Relaxed structures from a DFT study of gaseous ZnCl2(AsH3); name: (arsine)dichlorozinc

They can include metastable forms and fragments. An ion may have rearranged or come apart. Learned potentials proposed many of the starting structures.

The neutral form of ZnCl2(AsH3) (1 As, 2 Cl, 3 H and 1 Zn atoms, singlet), relaxed in ωB97X-D3(BJ):
7
pbc="F F F"
Zn -1.499 0.195 0.598
Cl -2.252 -1.703 1.218
Cl -1.761 2.306 0.38
As 0.872 -0.161 -0.345
H 1.997 0.549 0.349
H 1.138 0.332 -1.737
H 1.504 -1.517 -0.464

The cation of ZnCl2(AsH3) (1 As, 2 Cl, 3 H and 1 Zn atoms, charge +1, doublet), relaxed in ωB97X-D3(BJ):
7
pbc="F F F"
Zn -2.032 1.463 0.826
Cl -0.936 -0.353 1.202
Cl -2.992 3.222 0.366
As 1.146 -0.859 -0.504
H 2.236 -0.654 0.494
H 1.711 -0.495 -1.849
H 0.868 -2.325 -0.536

The anion of ZnCl2(AsH3) (1 As, 2 Cl, 3 H and 1 Zn atoms, charge -1, doublet), relaxed in ωB97X-D3(BJ):
7
pbc="F F F"
Zn -2.133 -0.072 -0.4
Cl -1.784 -1.432 1.431
Cl -1.612 2.147 -0.048
As 0.823 -0.234 -0.48
H 1.03 0.323 0.904
H 1.879 0.658 -1.125
H 1.797 -1.39 -0.282

The neutral form of ZnCl(AsH3) (1 As, 1 Cl, 3 H and 1 Zn atoms, doublet), relaxed in ωB97X-D3(BJ):
6
pbc="F F F"
Zn 1.351 -0.247 -1.766
Cl -0.24 -1.743 -2.067
As 0.083 0.461 0.525
H -1.363 0.789 0.275
H 0.318 1.471 1.622
H -0.149 -0.732 1.411

The cation of ZnCl(AsH3) (1 As, 1 Cl, 3 H and 1 Zn atoms, charge +1, singlet), relaxed in ωB97X-D3(BJ):
6
pbc="F F F"
Zn 0.229 -0.799 -1.315
Cl 0.533 -1.85 -3.051
As -0.122 0.427 0.707
H -1.428 1.144 0.756
H 0.896 1.487 0.961
H -0.108 -0.408 1.942

The anion of ZnCl(AsH3) (1 As, 1 Cl, 3 H and 1 Zn atoms, charge -1, singlet), relaxed in ωB97X-D3(BJ):
6
pbc="F F F"
Zn 1.655 1.718 -1.615
Cl 2.268 -0.559 -0.717
As -0.893 -0.845 0.312
H -0.785 0.456 -0.45
H -0.047 -0.36 1.465
H -2.198 -0.41 1.004
